Relaxed surfaces of Rh5InCa3 (P-3m1)

Miller indices refer to the conventional cell with roughly a = 5.5 Å, c = 12.8 Å. A slab's termination, or an adsorbate's site, needn't be the most stable one. Unless it was free, the lattice is the bulk crystal's, which may come from another functional.

A (0001) slab (12 Ca, 4 In and 20 Rh atoms), relaxed in r2SCAN with the first 14 atoms held:
36
Lattice="5.4802 0 0 0 9.4919 0 0 0 27.8609" pbc="T T F"
Rh 0 0 11.767
Rh 2.74 4.746 11.767
Ca 0 3.164 12.266
Ca 2.74 7.91 12.266
Rh 1.368 0.79 13.842
Rh 4.112 0.79 13.842
Rh 2.74 3.166 13.842
Rh 1.372 5.536 13.842
Rh 4.108 5.536 13.842
Rh 0 7.912 13.842
Ca 0 3.164 15.42
Ca 2.74 7.91 15.42
In 2.74 1.582 16.023
In 0 6.328 16.023
In 2.74 7.928 7.494
Ca 0 6.067 8.129
Ca 2.74 1.739 8.161
Rh 0 1.607 9.714
Rh 1.348 3.912 9.72
Rh 4.132 3.912 9.72
Rh 2.74 6.309 9.651
Rh 1.36 8.693 9.661
Rh 4.12 8.693 9.661
Ca 2.74 1.57 11.281
Ca 0 6.327 11.275
Ca 0 0.003 16.517
Ca 2.74 4.747 16.558
Rh 1.42 7.159 18.122
Rh 4.06 7.159 18.122
Rh 2.74 9.46 18.133
Rh 1.397 2.363 18.221
Rh 4.083 2.363 18.221
Rh 0 4.819 18.272
Ca 2.74 4.974 19.732
Ca 0 9.353 19.652
In 0 3.155 20.347

A (0001) slab (6 Ca, 2 In and 10 Rh atoms), relaxed in r2SCAN with the first 6 atoms held:
18
Lattice="5.4802 0 0 -2.7401 4.746 0 0 0 27.2921" pbc="T T F"
Rh 0 0 11.767
Ca 0 3.164 12.266
Rh 1.368 0.79 13.842
Rh 4.112 0.79 13.842
Rh 2.74 3.166 13.842
Ca 0 3.164 15.42
In 0 3.164 7.493
Ca 2.74 1.582 8.124
Rh 0 1.589 9.674
Rh -1.364 3.951 9.674
Rh 1.364 3.951 9.674
Ca 2.74 1.582 11.272
In 2.74 1.582 16.075
Ca 0 0 16.508
Rh -1.33 2.396 18.183
Rh 1.33 2.396 18.183
Rh 0 4.699 18.183
Ca 0 0 19.621

A (10-11) slab (36 Ca, 12 In and 60 Rh atoms), relaxed in r2SCAN:
108
Lattice="5.4802 0 0 0 27.3798 0 0 0 28.4241" pbc="T T F"
Rh 0 19.23 7.623
Rh 0 0.98 7.659
Ca 2.74 1.729 7.722
Rh 0 10.574 7.789
Ca 2.74 20.273 7.787
Ca 0 7.673 8.045
Ca 0 16.341 8.106
Ca 2.74 11.962 8.197
Ca 0 25.543 8.245
In 0 2.952 9.425
In 0 21.224 9.41
In 2.74 7.536 9.611
In 2.74 16.555 9.696
Rh 1.381 5.277 9.796
Rh 4.099 5.277 9.796
Rh 1.376 9.825 9.841
Rh 4.104 9.825 9.841
Rh 1.316 18.783 9.824
Rh 4.164 18.783 9.824
Rh 1.327 0.462 9.863
Rh 4.153 0.462 9.863
Rh 0 12.076 9.875
Rh 1.406 14.257 9.902
Rh 4.074 14.257 9.902
Rh 1.384 23.483 9.918
Rh 4.097 23.483 9.918
Rh 2.74 25.652 9.948
Ca 2.74 2.866 11.259
Ca 2.74 21.173 11.323
Ca 0 7.55 11.404
Ca 2.74 11.979 11.513
Ca 0 16.562 11.503
Ca 0 25.671 11.567
Rh 0 4.395 11.847
Rh 2.74 9.01 12.004
Rh 0 13.467 12.034
Rh 2.74 18.072 11.998
Rh 0 22.717 11.976
Rh 2.74 27.125 12.026
Ca 0 1.329 12.497
Ca 2.74 5.887 12.454
Ca 0 19.608 12.507
Ca 0 10.477 12.567
Ca 2.74 14.97 12.595
Ca 2.74 24.141 12.602
Rh 1.387 3.567 14.122
Rh 4.093 3.567 14.122
In 0 5.84 14.111
In 2.74 1.273 14.206
Rh 1.373 8.161 14.21
Rh 4.107 8.161 14.21
Rh 2.74 10.399 14.212
Rh 1.373 12.637 14.215
Rh 4.107 12.637 14.215
In 2.74 19.526 14.218
Rh 1.376 21.852 14.154
Rh 4.105 21.852 14.154
Rh 0 24.089 14.212
In 0 14.958 14.313
Rh 1.387 17.231 14.302
Rh 4.093 17.231 14.302
Rh 1.376 26.327 14.27
Rh 4.105 26.327 14.27
Ca 2.74 5.828 15.829
Ca 2.74 24.037 15.822
Ca 0 1.19 15.917
Ca 0 10.322 15.857
Ca 0 19.47 15.927
Ca 2.74 14.912 15.97
Rh 2.74 2.727 16.426
Rh 0 7.332 16.39
Rh 2.74 11.788 16.42
Rh 2.74 21.054 16.399
Rh 0 25.461 16.448
Rh 0 16.403 16.577
Ca 0 4.237 16.921
Ca 2.74 8.819 16.911
Ca 0 22.507 16.858
Ca 0 13.249 17.02
Ca 2.74 27.005 17.101
Ca 2.74 17.933 17.165
Rh 1.406 6.542 18.522
Rh 4.074 6.542 18.522
Rh 0 8.723 18.549
Rh 2.74 22.527 18.476
Rh 1.384 24.695 18.506
Rh 4.097 24.695 18.506
Rh 1.316 2.015 18.6
Rh 4.164 2.015 18.6
Rh 1.376 10.973 18.583
Rh 4.104 10.973 18.583
Rh 1.381 15.521 18.628
Rh 4.099 15.521 18.628
Rh 1.327 20.336 18.561
Rh 4.153 20.336 18.561
In 2.74 4.244 18.728
In 2.74 13.262 18.813
In 0 17.846 18.999
In 0 26.954 19.014
Ca 2.74 8.836 20.227
Ca 0 22.635 20.18
Ca 0 4.457 20.318
Ca 0 13.126 20.38
Ca 2.74 0.525 20.637
Rh 0 10.225 20.635
Ca 2.74 19.07 20.703
Rh 0 1.568 20.801
Rh 0 19.818 20.765

A (01-11) slab (36 Ca, 12 In and 60 Rh atoms), relaxed in r2SCAN:
108
Lattice="10.9603 0 0 -2.7401 13.6899 0 0 0 28.3749" pbc="T T F"
Rh 2.741 5.928 7.746
Ca 5.404 4.588 7.946
Ca 0.078 4.585 7.95
In 8.222 8.53 8.148
In 2.738 8.574 8.054
Ca 0.003 12.876 8.371
Ca 5.477 12.881 8.375
Rh 1.413 1.839 8.509
Rh 4.069 1.84 8.507
Rh 6.899 1.855 8.512
Rh 9.54 1.854 8.516
Rh 2.741 11.073 9.062
Rh 8.22 11.076 9.073
Ca 5.479 9.609 9.445
Ca 0.002 9.608 9.452
Rh 1.381 6.825 9.737
Rh 4.098 6.826 9.736
Rh 0.004 0.01 9.766
Rh 5.476 0.006 9.757
Rh 6.883 6.875 9.769
Rh 9.559 6.875 9.774
Ca 8.221 4.053 9.949
Ca 2.741 4 9.966
Rh -0.006 2.536 10.589
Rh 5.486 2.533 10.588
Ca 2.742 1.064 11.085
Ca 8.218 1.081 11.081
Rh -1.347 12.018 11.149
Rh 1.351 12.012 11.146
Rh 4.131 12.015 11.144
Rh 6.825 12.021 11.146
In -0.001 5.111 11.234
In 5.482 5.109 11.23
Ca 2.738 9.147 11.328
Ca 8.222 9.189 11.367
Rh -0.035 7.681 11.934
Rh 5.516 7.681 11.919
Ca 2.739 6.196 12.527
Ca 8.223 6.199 12.55
In 0.003 10.23 12.667
In 5.477 10.233 12.658
Rh 1.378 3.348 12.765
Rh 4.102 3.345 12.763
Rh 6.862 3.348 12.761
Rh 9.579 3.351 12.762
Ca -0.001 0.623 12.872
Ca 5.481 0.614 12.871
Rh 0 12.833 13.372
Rh 5.481 12.837 13.364
Ca 2.738 11.338 13.934
Ca 8.222 11.355 13.944
Rh 2.74 1.645 14.187
Rh 8.22 1.645 14.187
Rh -1.375 8.504 14.211
Rh 1.37 8.49 14.187
Rh 4.115 8.477 14.164
Rh 6.85 8.49 14.187
Ca 0.002 5.642 14.441
Ca 5.479 5.626 14.431
Rh 2.741 4.148 15.003
Rh 8.22 4.143 15.011
Ca -0.001 2.677 15.504
Ca 5.481 2.668 15.503
Rh -1.362 13.635 15.612
Rh 1.362 13.632 15.61
Rh 4.121 13.629 15.613
Rh 6.838 13.632 15.614
In 8.224 6.748 15.716
In 2.737 6.75 15.708
Ca 0.001 10.784 15.848
Ca 5.478 10.782 15.825
Rh 2.775 9.3 16.441
Rh 8.184 9.3 16.456
Ca 0.002 7.833 17.047
Ca 5.478 7.792 17.008
In 2.741 11.869 17.141
In 8.218 11.872 17.145
Rh 1.39 4.969 17.229
Rh 4.087 4.962 17.226
Rh 6.875 4.959 17.229
Rh 9.569 4.965 17.231
Ca 2.738 2.227 17.289
Ca 8.222 2.209 17.294
Rh -0.006 0.757 17.787
Rh 5.486 0.754 17.786
Ca 5.48 12.927 18.426
Ca -0.001 12.981 18.409
Rh 0.004 3.285 18.618
Rh 5.476 3.281 18.609
Rh 4.142 10.106 18.601
Rh 6.818 10.106 18.606
Rh -1.358 10.155 18.639
Rh 1.359 10.155 18.638
Ca 2.738 7.373 18.923
Ca 8.222 7.372 18.93
Rh -0.001 5.908 19.313
Rh 5.48 5.905 19.302
Rh 6.901 1.437 19.859
Rh 9.542 1.435 19.862
Rh 1.411 1.45 19.868
Rh 4.067 1.452 19.866
Ca 2.737 4.105 20.004
Ca 8.224 4.1 19.999
In 5.478 8.451 20.226
In 0.002 8.406 20.321
Ca 2.662 12.396 20.425
Ca 8.296 12.393 20.429
Rh -0.001 11.052 20.629

A (10-10) slab (36 Ca, 12 In and 60 Rh atoms), relaxed in r2SCAN:
108
Lattice="5.4802 0 0 0 25.6818 0 0 0 29.2579" pbc="T T F"
Rh 1.432 6.404 7.732
Rh 4.048 6.404 7.732
In 0 4.139 8.027
Ca 0 9.016 8.028
In 0 17.102 8.219
Ca 0 21.96 8.243
Ca 0 25.416 8.338
Rh 2.74 10.769 8.428
Ca 0 12.572 8.353
Rh 2.74 23.496 8.436
Rh 1.31 2.116 9.33
Rh 4.17 2.116 9.33
Rh 1.313 15.013 9.336
Rh 4.167 15.013 9.336
Ca 2.74 4.728 9.684
Ca 2.74 8.039 9.783
Ca 2.74 17.552 9.794
Rh 0 19.219 9.837
Rh 2.74 0.004 9.944
Rh 0 6.435 9.884
Rh 2.74 12.896 9.936
Ca 2.74 20.852 9.857
Rh 1.353 10.783 10.624
Rh 4.127 10.783 10.624
Rh 1.365 23.588 10.649
Rh 4.115 23.588 10.649
In 0 8.586 11.391
In 0 21.416 11.422
Ca 0 0.53 11.543
Rh 2.74 2.049 11.547
Ca 0 3.724 11.461
Ca 0 16.516 11.535
Ca 0 13.359 11.555
Rh 2.74 14.911 11.564
Rh 1.412 6.436 12.207
Rh 4.068 6.436 12.207
Rh 1.354 19.252 12.204
Rh 4.126 19.252 12.204
In 2.74 4.277 13.042
Ca 2.74 9.169 12.991
Rh 0 10.773 13.001
Ca 2.74 12.319 13.045
Ca 2.74 22.019 13.035
Rh 0 23.618 13.007
In 2.74 17.12 13.071
Ca 2.74 25.167 13.053
Rh 1.361 2.098 13.871
Rh 4.119 2.098 13.871
Rh 1.368 14.939 13.892
Rh 4.112 14.939 13.892
Rh 0 0 14.629
Ca 0 4.825 14.636
Ca 0 7.998 14.566
Rh 0 12.841 14.629
Rh 2.74 19.297 14.57
Ca 0 20.857 14.622
Rh 2.74 6.385 14.688
Ca 0 17.684 14.692
Rh 1.368 10.743 15.366
Rh 4.112 10.743 15.366
Rh 1.361 23.584 15.387
Rh 4.119 23.584 15.387
Ca 2.74 0.515 16.205
Ca 2.74 3.662 16.223
In 2.74 8.562 16.187
Ca 2.74 13.363 16.213
In 2.74 21.405 16.216
Rh 0 2.064 16.251
Rh 0 14.908 16.257
Ca 2.74 16.513 16.267
Rh 1.354 6.43 17.054
Rh 4.126 6.43 17.054
Rh 1.412 19.246 17.051
Rh 4.068 19.246 17.051
Ca 0 9.166 17.722
Rh 2.74 10.771 17.694
Ca 0 12.323 17.702
Rh 2.74 23.633 17.711
Ca 0 25.152 17.715
In 0 4.266 17.836
Ca 0 21.958 17.797
In 0 17.096 17.867
Rh 1.365 2.094 18.609
Rh 4.115 2.094 18.609
Rh 1.353 14.898 18.634
Rh 4.127 14.898 18.634
Rh 2.74 12.786 19.321
Rh 2.74 25.677 19.314
Ca 2.74 4.83 19.401
Rh 0 6.463 19.421
Rh 0 19.247 19.374
Ca 2.74 8.13 19.464
Ca 2.74 17.643 19.475
Ca 2.74 20.954 19.574
Rh 1.313 10.669 19.922
Rh 4.167 10.669 19.922
Rh 1.31 23.566 19.928
Rh 4.17 23.566 19.928
Rh 2.74 2.186 20.822
Rh 2.74 14.913 20.83
Ca 0 0.266 20.92
Ca 0 13.11 20.905
Ca 0 3.722 21.015
In 0 8.58 21.039
Ca 0 16.666 21.23
In 0 21.543 21.231
Rh 1.432 19.278 21.526
Rh 4.048 19.278 21.526
